Relaxed structures: Cmcm V2B3(010) on P63/mmc Ru(10-10)

4 cells of V2B3(010) on 3 of Ru(10-10), with [101] along [0001]; the film is strained by +0.9% and −4.5% in the plane and +0.8% along its normal. The learned potential PET-MAD placed the film on the substrate, for up to three pairs of terminations. DFT then relaxed up to 6 Å on each side of the interface, with the rest of the substrate held and the rest of the film rigid, and the same atoms of each slab alone.

The interface (48 B, 30 Ru and 32 V atoms), relaxed in r2SCAN+rVV10:
110
Lattice="0 4.2669 0 -8.0975 0 0 0 0 43.2" pbc="T T F"
Ru -8.097 3.196 7.353
Ru -5.397 3.196 7.353
Ru -2.698 3.196 7.353
Ru -6.746 1.063 8.014
Ru -4.047 1.063 8.014
Ru -1.348 1.063 8.014
Ru -6.749 3.199 9.538
Ru -4.05 3.199 9.538
Ru -1.35 3.199 9.538
Ru -5.399 1.065 10.307
Ru -2.699 1.065 10.307
Ru 0 1.065 10.307
Ru -5.399 3.2 11.892
Ru -2.7 3.2 11.892
Ru -0.001 3.2 11.892
Ru -6.733 1.067 12.652
Ru -4.049 1.066 12.682
Ru -1.366 1.065 12.652
Ru -6.722 3.199 14.198
Ru -1.376 3.2 14.198
Ru -4.049 3.2 14.301
Ru 0 1.066 14.854
Ru -5.397 1.066 15.035
Ru -2.7 1.066 15.034
Ru 0 3.199 16.451
Ru -5.38 3.203 16.582
Ru -2.717 3.196 16.581
Ru -6.834 1.075 17.213
Ru -1.264 1.056 17.212
Ru -4.048 1.066 17.467
V -8.094 3.201 19.044
V -4.045 3.201 19.114
V -6.048 1.055 19.259
V -2.043 1.081 19.26
B -8.094 1.068 19.884
B -4.045 1.068 19.865
B -6.071 3.195 19.923
B -2.019 3.207 19.923
B -5.034 2.15 20.81
B -0.985 2.154 20.796
B -7.105 4.249 20.796
B -3.056 4.253 20.81
V -5.061 0.004 21.689
V -1.014 0.019 21.682
V -7.076 2.116 21.682
V -3.029 2.131 21.689
B -1.005 2.139 22.548
B -7.085 4.263 22.548
B -3.037 0.002 22.552
B -5.054 2.134 22.552
B -8.094 1.068 23.424
B -4.045 1.068 23.427
B -6.071 3.2 23.422
B -2.019 3.203 23.422
V -6.069 1.068 24.289
V -2.021 1.068 24.289
V -8.094 3.201 24.289
V -4.045 3.201 24.289
B -8.094 1.068 25.156
B -4.045 1.068 25.156
B -6.07 3.201 25.156
B -2.021 3.201 25.156
B -7.082 0.001 26.095
B -3.033 0.001 26.095
B -5.057 2.135 26.095
B -1.009 2.135 26.095
V -5.057 0.001 26.786
V -1.009 0.001 26.786
V -7.082 2.135 26.786
V -3.033 2.135 26.786
V -7.083 0 28.424
V -3.034 0 28.424
V -5.059 2.134 28.424
V -1.01 2.134 28.424
B -7.083 2.133 29.114
B -3.034 2.133 29.114
B -5.059 4.266 29.114
B -1.01 4.266 29.114
B -6.069 1.068 30.054
B -2.021 1.068 30.054
B -8.094 3.201 30.054
B -4.045 3.201 30.054
V -8.094 1.068 30.922
V -4.045 1.068 30.922
V -6.07 3.201 30.922
V -2.021 3.201 30.922
B -6.07 1.068 31.788
B -2.021 1.068 31.788
B -8.094 3.201 31.788
B -4.046 3.201 31.788
B -5.058 0.001 32.652
B -1.009 0.001 32.652
B -7.082 2.135 32.652
B -3.033 2.135 32.652
V -7.082 0.001 33.482
V -3.033 0.001 33.482
V -5.057 2.135 33.482
V -1.009 2.135 33.482
B -5.058 0 34.393
B -1.01 0 34.393
B -7.083 2.134 34.393
B -3.034 2.134 34.393
B -6.071 1.064 35.354
B -2.022 1.064 35.354
B -8.095 3.197 35.354
B -4.047 3.197 35.354
V -8.096 1.067 35.906
V -4.047 1.067 35.906
V -6.071 3.2 35.906
V -2.022 3.2 35.906

The strained slab of Cmcm V2B3(010) alone (48 B and 32 V atoms), relaxed in r2SCAN+rVV10:
80
Lattice="0 4.2669 0 -8.0975 0 0 0 0 30.24" pbc="T T F"
V -6.067 1.068 6.757
V -2.018 1.068 6.757
V -8.091 3.202 6.757
V -4.043 3.202 6.757
B -8.091 1.069 7.372
B -4.043 1.069 7.372
B -6.067 3.202 7.372
B -2.018 3.202 7.372
B -7.079 0.002 8.306
B -3.031 0.002 8.306
B -5.055 2.135 8.306
B -1.006 2.135 8.306
V -5.055 0.002 9.197
V -1.006 0.002 9.197
V -7.079 2.135 9.197
V -3.03 2.135 9.197
B -7.079 0.002 10.058
B -3.03 0.002 10.058
B -5.055 2.135 10.058
B -1.006 2.135 10.058
B -8.091 1.068 10.931
B -4.043 1.068 10.931
B -6.067 3.202 10.931
B -2.018 3.202 10.931
V -6.067 1.068 11.801
V -2.018 1.068 11.801
V -8.091 3.202 11.801
V -4.043 3.202 11.801
B -8.092 1.069 12.668
B -4.043 1.069 12.668
B -6.067 3.202 12.668
B -2.019 3.202 12.668
B -7.079 0.002 13.607
B -3.031 0.002 13.607
B -5.055 2.135 13.607
B -1.006 2.135 13.607
V -5.055 0.002 14.298
V -1.006 0.002 14.298
V -7.079 2.135 14.298
V -3.031 2.135 14.298
V -7.081 0.001 15.935
V -3.032 0.001 15.935
V -5.056 2.134 15.935
V -1.008 2.134 15.935
B -5.056 0 16.626
B -1.007 0 16.626
B -7.081 2.133 16.626
B -3.032 2.133 16.626
B -6.067 1.068 17.566
B -2.018 1.068 17.566
B -8.091 3.202 17.566
B -4.042 3.202 17.566
V -8.092 1.068 18.433
V -4.043 1.068 18.433
V -6.067 3.202 18.433
V -2.018 3.202 18.433
B -6.068 1.069 19.3
B -2.019 1.069 19.3
B -8.092 3.202 19.3
B -4.043 3.202 19.3
B -5.055 0.002 20.163
B -1.007 0.002 20.163
B -7.08 2.135 20.163
B -3.031 2.135 20.163
V -7.079 0.002 20.994
V -3.031 0.002 20.994
V -5.055 2.135 20.994
V -1.006 2.135 20.994
B -5.056 0.001 21.904
B -1.007 0.001 21.904
B -7.08 2.134 21.904
B -3.031 2.134 21.904
B -6.069 1.065 22.866
B -2.02 1.065 22.866
B -8.093 3.198 22.866
B -4.044 3.198 22.866
V -8.093 1.067 23.417
V -4.045 1.067 23.417
V -6.069 3.201 23.417
V -2.02 3.201 23.417
